Relaxed structures from a DFT study of these cases:
- a regular Si-Si bond with added F near the interface of nitrided SiO2 on Si(001)
- a regular Si-Si bond near the interface of nitrided SiO2 on Si(001)

They can include metastable forms and reference structures, such as a clean host or a free molecule. Learned potentials proposed many of the starting structures, and made any amorphous part.

A periodic cell (FH5N9O79Si169, charge +3), relaxed in r2SCAN:
263
Lattice="12.1738 0 0 0 12.1738 0 0.1774 0.0424 29.7856" pbc="T T T"
O 0.757 5.754 0.142
O 4.875 9.848 0.188
Si 1.626 0.275 0.35
O 7.231 2.573 0.339
Si 10.706 11.735 0.317
Si 8.773 3.055 0.541
Si 4.047 5.386 0.529
Si 5.787 1.907 0.648
O 1.324 3.39 0.628
Si 10.785 7.887 0.587
Si 6.371 10.376 0.595
Si 8.498 7.004 0.715
Si 3.422 9.279 0.706
Si 0.092 6.341 1.554
Si 9.809 1.269 1.75
Si 1.43 2.21 1.75
Si 10.945 9.884 1.816
Si 4.87 3.678 1.905
Si 8.62 4.971 1.896
Si 3.768 7.283 1.881
Si 7.36 8.649 1.913
Si 6.108 0.038 2.024
Si 2.428 10.937 1.978
Si 11.661 1.843 3.099
Si 10.573 5.441 3.083
Si 1.847 6.76 3.121
Si 8.04 0.618 3.21
Si 3.103 2.971 3.246
Si 6.753 4.319 3.192
Si 5.565 7.923 3.236
Si 9.173 9.29 3.245
Si 0.598 10.312 3.24
Si 4.248 11.633 3.303
Si 0.044 0.035 4.546
Si 7.387 2.478 4.547
Si 11.073 3.654 4.528
Si 2.444 4.889 4.493
Si 9.868 7.321 4.454
Si 6.162 6.105 4.604
Si 1.261 8.507 4.591
Si 4.91 9.752 4.588
Si 3.708 1.252 4.695
Si 8.585 11.032 4.672
Si 5.587 1.85 5.949
Si 9.226 3.075 5.886
Si 0.68 4.274 5.914
Si 4.285 5.488 5.879
Si 8.038 6.717 5.867
Si 11.61 7.921 5.919
Si 3.09 9.134 5.931
Si 6.733 10.383 5.947
Si 1.848 0.623 5.956
Si 10.438 11.611 5.964
Si 6.148 0.024 7.323
Si 9.815 1.269 7.296
Si 1.277 2.469 7.308
Si 4.923 3.683 7.277
Si 8.613 4.9 7.267
Si 0.06 6.099 7.281
Si 3.701 7.299 7.285
Si 7.389 8.528 7.258
Si 11.028 9.752 7.296
Si 2.482 10.961 7.292
Si 7.996 0.627 8.643
Si 6.762 4.296 8.612
Si 10.421 5.507 8.644
Si 1.879 6.696 8.65
Si 5.552 7.913 8.611
Si 9.193 9.146 8.638
Si 4.305 11.581 8.648
Si 11.63 1.867 8.661
Si 3.111 3.066 8.654
Si 0.681 10.341 8.655
Si 3.7 1.23 10.008
Si 7.378 2.462 9.972
Si 11.039 3.699 10.012
Si 2.508 4.889 10.033
Si 6.149 6.105 9.999
Si 9.796 7.326 10.011
Si 1.28 8.517 10.021
Si 4.921 9.736 9.981
Si 8.588 10.967 10.001
Si 0.074 12.186 9.985
Si 5.553 1.841 11.316
Si 9.201 3.094 11.327
Si 6.742 10.352 11.333
Si 10.434 11.568 11.334
Si 1.878 0.61 11.372
Si 0.687 4.267 11.395
Si 4.329 5.536 11.393
Si 7.969 6.696 11.363
Si 11.617 7.933 11.375
Si 3.113 9.111 11.37
Si 9.853 1.258 12.625
Si 4.978 3.672 12.664
Si 8.587 4.876 12.736
Si 12.246 6.112 12.722
Si 7.316 8.518 12.695
Si 11.011 9.766 12.739
Si 2.474 10.932 12.708
Si 6.123 12.181 12.676
Si 1.293 2.423 12.756
Si 3.727 7.352 12.82
Si 8.017 0.674 13.908
Si 3.196 3.04 14.021
Si 9.133 9.138 14.017
Si 4.287 11.552 14.047
Si 11.609 1.804 14.099
Si 6.751 4.273 14.089
Si 10.438 5.472 14.072
Si 1.849 6.714 14.136
Si 0.672 10.326 14.123
Si 5.573 7.975 14.196
Si 8.453 11.02 15.274
Si 3.751 1.215 15.391
Si 7.351 2.396 15.359
Si 2.556 4.83 15.362
Si 9.779 7.309 15.359
Si 11.072 3.679 15.456
Si 6.175 6.057 15.498
Si 12.238 12.14 15.497
Si 1.225 8.522 15.566
Si 4.962 9.875 15.559
H 10.897 9.595 16.62
Si 10.328 11.272 16.617
Si 5.74 1.282 16.652
Si 9.249 2.837 16.652
Si 0.906 3.875 16.702
Si 4.188 5.813 16.743
Si 7.938 6.983 16.737
Si 6.592 11.22 16.724
Si 1.859 0.891 16.754
Si 11.409 8.098 16.837
Si 3.203 8.885 16.823
F 9.877 1.355 17
O 3.713 7.348 17.021
O 7.282 8.51 17.02
O 1.345 2.381 17.245
O 0.754 4.898 17.949
H 5.575 1.847 18.017
O 2.299 12.133 18.024
O 8.89 3.45 18.129
O 4.246 5.158 18.232
N 9.987 11.139 18.287
O 0.414 10.408 18.433
N 7.203 10.819 18.36
Si 7.06 9.108 18.535
N 3.024 9.482 18.455
Si 1.96 10.771 18.847
Si 8.411 6.676 19.033
O 5.579 8.74 19.018
Si 8.51 11.678 19.087
O 8.301 1.132 19.18
Si 11.186 7.488 19.285
Si 11.239 10.527 19.33
O 8.141 8.272 19.428
Si 8.373 2.732 19.515
Si 0.858 5.236 19.53
O 7.167 5.792 19.538
Si 4.092 8.741 19.63
N 9.965 6.219 19.661
O 0.445 6.812 19.668
Si 3.825 5.592 19.752
O 6.888 3.244 19.952
O 3.734 7.196 19.95
O 2.35 4.992 20.081
N 10.986 8.993 20.143
O 11.893 4.358 20.267
O 1.963 11.014 20.436
O 11.335 11.715 20.43
Si 6.551 4.715 20.575
O 8.754 11.215 20.622
Si 10.38 4.803 20.698
O 4.956 4.924 20.696
N 9.406 3.31 20.788
O 4.065 9.632 20.983
Si 10.077 11.694 21.466
Si 2.93 10.578 21.664
Si 10.73 9 21.878
O 7.353 5.013 21.952
O 9.838 0.923 22.124
O 10.507 5.364 22.228
Si 9.303 2.424 22.321
O 9.424 8.166 22.311
O 3.481 11.952 22.299
O 10.457 10.499 22.459
O 12.04 8.47 22.66
O 2.181 9.703 22.781
O 7.832 2.26 23.019
O 5.851 0.508 23.092
O 10.36 3.049 23.35
Si 7.032 5.655 23.403
Si 10.994 4.519 23.531
O 5.439 5.502 23.474
Si 4.309 0.331 23.559
O 0.425 4.446 23.6
O 7.382 7.231 23.559
Si 0.976 9.108 23.657
Si 8.695 8.166 23.771
Si 6.99 1.244 23.984
O 2.89 5.25 24.021
O 3.86 1.787 24.149
O 8.364 9.667 24.312
O 7.947 0.108 24.572
O 7.793 4.801 24.552
Si 4.366 5.431 24.649
O 1.472 7.915 24.625
O 0.394 10.279 24.593
Si 1.565 4.641 24.717
H 9.579 7.528 24.74
O 4.142 11.412 24.745
O 10.38 5.085 24.91
O 10.296 11.44 25.099
O 6.193 1.968 25.242
Si 8.733 11.01 25.153
Si 4.633 2.467 25.432
O 1.867 3.288 25.546
O 4.651 4.087 25.512
O 4.528 6.789 25.513
Si 8.989 4.669 25.638
Si 11.674 10.925 25.753
O 1.071 5.643 25.867
O 5.357 9.394 25.881
Si 0.905 7.219 25.971
Si 4.352 10.651 26.134
O 9.079 3.165 26.24
O 11.508 7.472 26.222
Si 5.272 7.87 26.46
O 0.363 12.075 26.49
O 2.972 10 26.712
O 8.352 10.774 26.709
O 6.755 7.382 26.802
N 3.775 2.04 26.894
O 8.735 5.666 26.866
O 11.276 9.909 26.944
Si 2.297 2.935 27.064
O 1.705 7.751 27.259
O 9.229 8.217 27.297
Si 10.828 8.423 27.327
O 4.857 11.735 27.253
O 10.811 1.514 27.507
Si 8.158 7.024 27.487
H 7.284 1.349 27.596
Si 9.404 2.288 27.563
Si 2.871 8.732 27.725
Si 12.256 0.864 27.754
N 8.233 1.075 27.82
O 1.175 2.03 27.765
O 4.31 7.969 27.772
Si 4.212 0.839 28.03
O 2.354 4.254 28.038
Si 8.437 11.579 28.104
O 9.533 3.329 28.828
O 11.376 8.096 28.806
O 9.851 11.369 28.904
O 2.96 0.397 28.973
O 5.341 1.475 29.011
O 7.297 10.886 29.031
O 7.93 6.795 29.066
H 5.152 5.635 29.175
O 2.564 9.192 29.239
N 0.221 0.111 29.351
Si 2.104 4.694 29.587

A periodic cell (FH5N9O79Si169, net moment 1 μB), relaxed in r2SCAN:
263
Lattice="12.1738 0 0 0 12.1738 0 0.1774 0.0424 29.7856" pbc="T T T"
O 0.747 5.77 0.129
O 4.862 9.849 0.169
O 7.213 2.597 0.305
Si 10.696 11.724 0.337
Si 1.613 0.29 0.37
Si 4.035 5.387 0.549
Si 8.762 3.052 0.557
O 1.293 3.412 0.636
Si 10.769 7.883 0.598
Si 6.359 10.367 0.611
Si 5.78 1.915 0.663
Si 8.488 6.999 0.73
Si 3.417 9.28 0.724
Si 0.076 6.341 1.556
Si 9.79 1.263 1.733
Si 1.413 2.213 1.745
Si 10.941 9.879 1.81
Si 4.854 3.667 1.898
Si 8.611 4.968 1.886
Si 3.758 7.292 1.875
Si 7.348 8.648 1.904
Si 6.103 0.04 2
Si 2.417 10.938 1.966
Si 11.643 1.847 3.097
Si 10.561 5.444 3.089
Si 1.839 6.759 3.121
Si 8.026 0.621 3.215
Si 3.08 2.975 3.247
Si 6.737 4.327 3.195
Si 5.557 7.922 3.242
Si 9.164 9.29 3.246
Si 0.593 10.307 3.245
Si 4.239 11.645 3.296
Si 9.857 7.332 4.442
Si 0.034 0.032 4.527
Si 7.378 2.479 4.529
Si 11.056 3.652 4.52
Si 2.43 4.888 4.483
Si 6.148 6.109 4.598
Si 1.25 8.511 4.583
Si 4.896 9.764 4.567
Si 3.699 1.25 4.682
Si 8.576 11.034 4.659
Si 1.835 0.629 5.947
Si 5.572 1.862 5.941
Si 9.207 3.082 5.885
Si 0.663 4.281 5.91
Si 4.269 5.494 5.878
Si 8.028 6.726 5.864
Si 11.6 7.924 5.917
Si 3.083 9.141 5.924
Si 6.719 10.386 5.938
Si 10.427 11.62 5.957
Si 7.377 8.54 7.248
Si 6.136 0.03 7.306
Si 9.802 1.274 7.285
Si 1.261 2.473 7.292
Si 4.911 3.69 7.266
Si 8.601 4.91 7.255
Si 0.044 6.105 7.27
Si 3.69 7.309 7.271
Si 11.019 9.761 7.283
Si 2.47 10.969 7.279
Si 7.981 0.632 8.635
Si 3.095 3.073 8.644
Si 6.747 4.308 8.603
Si 10.407 5.518 8.639
Si 1.867 6.712 8.64
Si 5.539 7.924 8.605
Si 9.182 9.16 8.632
Si 4.293 11.592 8.64
Si 11.616 1.877 8.655
Si 0.669 10.355 8.65
Si 0.059 0.025 9.981
Si 3.679 1.24 10.001
Si 7.362 2.471 9.956
Si 11.027 3.712 10.003
Si 2.496 4.904 10.017
Si 6.137 6.115 9.989
Si 9.786 7.339 10.004
Si 1.267 8.529 10.015
Si 4.913 9.748 9.974
Si 8.581 10.979 10.001
Si 5.534 1.853 11.303
Si 9.185 3.102 11.312
Si 6.735 10.359 11.334
Si 10.424 11.585 11.342
Si 1.859 0.621 11.377
Si 0.677 4.29 11.382
Si 4.319 5.545 11.384
Si 7.955 6.707 11.354
Si 11.604 7.954 11.375
Si 3.102 9.127 11.365
Si 9.843 1.286 12.626
Si 6.11 0.025 12.662
Si 1.277 2.453 12.748
Si 4.963 3.682 12.662
Si 8.575 4.883 12.721
Si 12.235 6.131 12.721
Si 7.318 8.521 12.698
Si 2.448 10.935 12.714
Si 3.716 7.361 12.809
Si 11 9.783 12.75
Si 7.994 0.703 13.895
Si 3.179 3.059 14.02
Si 9.119 9.166 14.031
Si 4.275 11.563 14.033
Si 11.596 1.861 14.098
Si 6.742 4.281 14.083
Si 10.411 5.507 14.058
Si 1.841 6.744 14.133
Si 0.65 10.355 14.149
Si 5.565 7.98 14.187
Si 8.45 11.068 15.254
Si 3.735 1.222 15.381
Si 7.351 2.414 15.364
Si 2.535 4.854 15.366
Si 9.792 7.331 15.375
Si 12.18 0.022 15.48
Si 11.058 3.741 15.467
Si 6.164 6.059 15.5
Si 4.947 9.882 15.545
Si 1.188 8.521 15.594
H 10.883 9.692 16.387
Si 10.364 11.115 16.549
Si 5.73 1.283 16.636
Si 1.825 0.892 16.717
Si 9.248 2.874 16.663
Si 0.897 3.89 16.715
Si 4.176 5.818 16.742
Si 7.943 6.977 16.724
Si 6.59 11.221 16.698
Si 3.19 8.884 16.806
Si 11.52 7.705 16.865
O 3.724 7.357 17.044
O 7.267 8.495 17.019
F 9.913 1.446 17.058
O 1.341 2.385 17.229
H 5.559 1.835 18.006
O 0.805 4.835 18.028
O 2.27 12.131 17.994
O 8.845 3.49 18.139
O 4.219 5.159 18.241
N 9.981 11.104 18.249
N 7.196 10.816 18.342
N 3.028 9.489 18.447
O 0.415 10.373 18.417
Si 7.062 9.106 18.525
Si 1.946 10.77 18.819
Si 8.416 6.664 19.02
O 5.586 8.741 19.039
Si 8.527 11.667 19.035
O 8.299 1.126 19.165
Si 11.208 7.429 19.263
Si 11.219 10.478 19.279
O 8.137 8.259 19.422
Si 8.361 2.723 19.504
O 7.168 5.785 19.541
Si 0.87 5.198 19.594
Si 4.088 8.744 19.615
N 9.957 6.184 19.675
Si 3.821 5.593 19.762
O 0.446 6.765 19.763
O 6.879 3.23 19.97
O 3.728 7.199 19.956
N 10.988 8.949 20.12
O 2.366 4.978 20.155
O 11.893 4.323 20.326
O 1.965 11.032 20.413
O 11.332 11.665 20.397
Si 6.554 4.71 20.572
O 8.744 11.209 20.586
Si 10.369 4.784 20.707
O 4.962 4.932 20.703
N 9.398 3.286 20.788
O 4.052 9.629 20.979
Si 10.073 11.663 21.424
Si 2.912 10.576 21.642
Si 10.72 8.972 21.842
O 7.353 5 21.957
O 9.85 0.89 22.104
O 10.476 5.337 22.249
Si 9.31 2.388 22.307
O 9.413 8.145 22.295
O 3.462 11.943 22.303
O 10.438 10.471 22.428
O 12.016 8.453 22.664
O 2.151 9.701 22.754
O 7.841 2.224 23.017
O 5.836 0.498 23.087
O 10.366 3.009 23.345
Si 7.035 5.64 23.406
Si 10.98 4.486 23.538
O 5.439 5.501 23.475
Si 4.296 0.316 23.56
O 0.415 4.432 23.607
O 7.392 7.212 23.576
Si 0.954 9.108 23.642
Si 8.711 8.147 23.765
Si 6.981 1.224 23.981
O 2.886 5.241 24.01
O 3.846 1.772 24.153
O 8.376 9.643 24.321
O 7.92 0.073 24.57
O 7.784 4.775 24.554
Si 4.361 5.425 24.645
O 1.459 7.926 24.621
O 0.385 10.29 24.575
Si 1.561 4.637 24.716
H 9.609 7.506 24.718
O 4.138 11.394 24.744
O 10.37 5.037 24.924
O 10.288 11.441 25.084
O 6.181 1.959 25.228
Si 8.731 10.993 25.158
Si 4.622 2.455 25.435
O 1.869 3.291 25.549
O 4.647 4.077 25.501
O 4.515 6.785 25.505
Si 8.973 4.638 25.652
Si 11.665 10.925 25.746
O 1.078 5.65 25.857
O 5.352 9.388 25.887
Si 0.899 7.224 25.968
Si 4.346 10.647 26.145
O 11.501 7.456 26.221
O 9.049 3.138 26.255
Si 5.261 7.861 26.463
O 0.353 12.066 26.491
O 2.968 9.991 26.715
O 8.363 10.766 26.713
O 6.742 7.361 26.793
N 3.765 2.038 26.895
O 8.716 5.65 26.865
O 11.263 9.89 26.914
Si 2.286 2.933 27.075
O 1.698 7.756 27.254
O 9.215 8.2 27.261
Si 10.813 8.41 27.324
O 4.844 11.74 27.25
O 10.792 1.491 27.483
Si 8.146 7.012 27.49
Si 9.389 2.267 27.588
O 1.149 2.029 27.745
Si 2.864 8.729 27.739
Si 12.24 0.851 27.768
H 7.261 1.347 27.788
O 4.298 7.955 27.767
N 8.227 1.05 27.856
Si 4.204 0.842 28.046
O 2.341 4.25 28.045
Si 8.438 11.552 28.126
O 9.533 3.318 28.833
O 11.349 8.092 28.801
O 9.859 11.33 28.901
O 2.942 0.41 28.97
O 5.343 1.478 29.006
O 7.29 10.855 29.027
O 7.926 6.8 29.063
H 5.121 5.629 29.175
O 2.557 9.187 29.244
N 0.209 0.109 29.347
Si 2.094 4.704 29.601

A periodic cell (FH5N9O79Si169, net moment 1 μB), relaxed in r2SCAN:
263
Lattice="12.1738 0 0 0 12.1738 0 0.1774 0.0424 29.7856" pbc="T T T"
O 0.746 5.771 0.126
O 4.86 9.852 0.165
O 7.214 2.597 0.3
Si 10.697 11.724 0.333
Si 1.612 0.291 0.367
Si 4.033 5.388 0.546
Si 8.764 3.052 0.552
O 1.291 3.413 0.635
Si 10.769 7.884 0.595
Si 6.359 10.369 0.606
Si 5.781 1.917 0.66
Si 8.488 6.999 0.727
Si 3.415 9.283 0.721
Si 0.075 6.342 1.554
Si 9.791 1.263 1.729
Si 1.412 2.213 1.743
Si 10.941 9.879 1.808
Si 4.854 3.669 1.895
Si 8.611 4.967 1.882
Si 3.756 7.295 1.871
Si 7.346 8.648 1.899
Si 6.102 0.041 1.997
Si 2.416 10.94 1.964
Si 11.642 1.848 3.094
Si 10.559 5.445 3.086
Si 1.837 6.76 3.119
Si 8.025 0.623 3.211
Si 3.079 2.978 3.245
Si 6.736 4.329 3.192
Si 5.555 7.924 3.239
Si 9.161 9.292 3.241
Si 0.592 10.308 3.243
Si 4.238 11.648 3.294
Si 9.852 7.334 4.438
Si 0.032 0.034 4.524
Si 7.377 2.481 4.526
Si 11.053 3.654 4.517
Si 2.428 4.89 4.482
Si 6.146 6.111 4.595
Si 1.247 8.512 4.581
Si 4.894 9.767 4.564
Si 3.699 1.254 4.68
Si 8.573 11.036 4.655
Si 1.834 0.632 5.943
Si 5.572 1.867 5.941
Si 9.204 3.087 5.883
Si 0.659 4.284 5.907
Si 4.268 5.497 5.877
Si 8.024 6.73 5.863
Si 11.593 7.928 5.911
Si 3.08 9.143 5.921
Si 6.716 10.39 5.934
Si 10.424 11.623 5.952
Si 7.372 8.545 7.245
Si 6.134 0.033 7.304
Si 9.799 1.276 7.281
Si 1.257 2.475 7.288
Si 4.913 3.695 7.266
Si 8.597 4.914 7.254
Si 12.209 6.11 7.264
Si 3.688 7.313 7.271
Si 11.013 9.765 7.279
Si 2.468 10.971 7.274
Si 7.979 0.638 8.633
Si 3.093 3.074 8.637
Si 6.747 4.318 8.611
Si 10.402 5.521 8.639
Si 1.856 6.718 8.63
Si 5.537 7.932 8.608
Si 9.176 9.165 8.629
Si 0.664 10.361 8.643
Si 4.29 11.591 8.636
Si 11.611 1.879 8.652
Si 12.226 0.027 9.98
Si 3.672 1.238 9.993
Si 7.36 2.476 9.957
Si 11.019 3.711 10.001
Si 2.485 4.908 9.999
Si 6.139 6.131 9.998
Si 9.78 7.344 10.001
Si 1.264 8.539 10.006
Si 4.912 9.756 9.982
Si 8.574 10.984 9.999
Si 5.523 1.857 11.292
Si 9.181 3.105 11.32
Si 6.733 10.377 11.345
Si 10.416 11.586 11.34
Si 1.852 0.624 11.374
Si 0.676 4.283 11.371
Si 4.297 5.565 11.363
Si 7.958 6.727 11.372
Si 11.604 7.959 11.361
Si 3.093 9.137 11.366
Si 9.832 1.279 12.632
Si 4.927 3.695 12.618
Si 6.107 0.048 12.673
Si 8.568 4.888 12.728
Si 12.238 6.13 12.692
Si 7.329 8.553 12.723
Si 10.995 9.78 12.743
Si 2.446 10.945 12.721
Si 1.266 2.448 12.751
Si 3.709 7.372 12.807
Si 7.99 0.712 13.921
Si 3.174 3.058 14.009
Si 6.688 4.285 14.035
Si 10.445 5.472 14.038
Si 4.273 11.572 14.04
Si 11.593 1.819 14.106
Si 1.834 6.73 14.122
Si 9.151 9.162 14.069
Si 0.646 10.32 14.145
Si 5.56 7.992 14.184
Si 8.489 11.082 15.287
Si 3.752 1.239 15.386
Si 7.327 2.465 15.356
Si 2.521 4.842 15.359
Si 9.787 7.276 15.355
Si 11.023 3.685 15.467
Si 6.148 6.058 15.47
Si 4.951 9.89 15.548
Si 12.236 12.153 15.493
Si 1.192 8.505 15.582
Si 5.744 1.298 16.646
Si 8.95 3.628 16.574
Si 1.855 0.911 16.733
Si 0.865 3.885 16.697
Si 4.169 5.82 16.721
Si 7.943 6.911 16.707
Si 6.604 11.225 16.704
Si 10.213 11.826 16.665
Si 3.189 8.888 16.801
F 9.875 1.229 16.949
Si 11.393 8.029 16.869
H 10.834 9.408 16.889
O 3.708 7.356 17.035
O 7.277 8.456 17.003
O 1.331 2.394 17.24
H 5.554 1.841 18.018
O 0.74 4.885 17.974
O 2.302 12.153 18.013
O 8.899 3.473 18.208
O 4.235 5.16 18.219
N 9.971 11.174 18.254
N 3.025 9.492 18.443
O 0.426 10.421 18.412
N 7.191 10.79 18.352
Si 7.059 9.072 18.502
Si 1.961 10.786 18.825
Si 8.411 6.642 19.01
O 5.58 8.712 19.015
Si 8.494 11.651 19.078
O 8.271 1.105 19.201
Si 11.193 7.432 19.252
Si 11.217 10.508 19.253
O 8.134 8.237 19.411
Si 8.363 2.7 19.528
O 7.16 5.768 19.533
Si 0.851 5.203 19.553
Si 4.086 8.732 19.604
Si 3.817 5.586 19.736
N 9.955 6.174 19.669
O 0.435 6.769 19.74
O 3.713 7.19 19.945
O 6.877 3.214 19.981
O 2.353 4.965 20.09
N 10.978 8.967 20.088
O 11.891 4.316 20.296
O 1.975 11.029 20.421
O 11.331 11.671 20.398
Si 6.544 4.698 20.568
O 8.743 11.178 20.615
Si 10.369 4.768 20.7
O 4.949 4.921 20.688
N 9.401 3.269 20.809
O 4.062 9.617 20.969
Si 10.079 11.655 21.435
Si 2.931 10.569 21.642
Si 10.737 8.976 21.819
O 7.343 4.996 21.951
O 9.841 0.875 22.122
O 10.488 5.323 22.241
Si 9.32 2.38 22.325
O 9.434 8.145 22.28
O 3.485 11.936 22.297
O 10.463 10.465 22.432
O 12.046 8.455 22.62
O 2.177 9.698 22.764
O 7.853 2.23 23.042
O 5.849 0.503 23.087
O 10.388 2.996 23.355
Si 7.04 5.642 23.399
Si 10.99 4.48 23.535
O 5.443 5.517 23.475
Si 4.309 0.316 23.558
O 0.424 4.436 23.604
O 7.413 7.211 23.561
Si 0.963 9.103 23.629
Si 8.731 8.146 23.751
Si 6.989 1.223 23.992
O 2.893 5.241 24.008
O 3.854 1.771 24.149
O 8.391 9.639 24.312
O 7.786 4.776 24.548
O 7.922 0.066 24.577
Si 4.367 5.427 24.644
O 1.45 7.916 24.61
O 0.383 10.279 24.562
Si 1.569 4.637 24.715
H 9.632 7.506 24.702
O 4.15 11.396 24.742
O 10.372 5.036 24.918
O 10.294 11.441 25.081
O 6.184 1.954 25.238
Si 8.738 10.987 25.157
Si 4.625 2.454 25.435
O 1.876 3.289 25.544
O 4.655 4.077 25.495
O 4.513 6.785 25.51
Si 8.975 4.636 25.646
Si 11.67 10.918 25.737
O 1.089 5.647 25.859
O 5.357 9.387 25.889
Si 0.9 7.221 25.964
Si 4.352 10.648 26.143
O 9.05 3.135 26.249
O 11.502 7.444 26.223
Si 5.263 7.861 26.465
O 0.359 12.058 26.486
O 2.972 9.994 26.71
O 8.37 10.756 26.711
O 6.742 7.357 26.792
N 3.767 2.038 26.893
O 8.718 5.647 26.86
O 11.267 9.882 26.904
Si 2.287 2.931 27.072
O 1.699 7.762 27.246
O 9.217 8.196 27.256
Si 10.815 8.405 27.32
O 4.848 11.74 27.251
O 10.794 1.484 27.474
Si 8.149 7.008 27.486
Si 9.391 2.263 27.581
O 1.149 2.026 27.738
Si 2.865 8.733 27.735
Si 12.242 0.845 27.76
N 8.229 1.046 27.849
H 7.263 1.342 27.781
O 4.298 7.959 27.768
Si 4.206 0.842 28.044
O 2.341 4.247 28.043
Si 8.441 11.548 28.122
O 9.536 3.312 28.828
O 11.349 8.093 28.799
O 9.861 11.327 28.898
O 2.944 0.412 28.968
O 5.344 1.48 29.003
O 7.291 10.854 29.023
O 7.929 6.797 29.059
H 5.119 5.63 29.172
O 2.555 9.192 29.24
N 0.21 0.108 29.343
Si 2.092 4.703 29.598
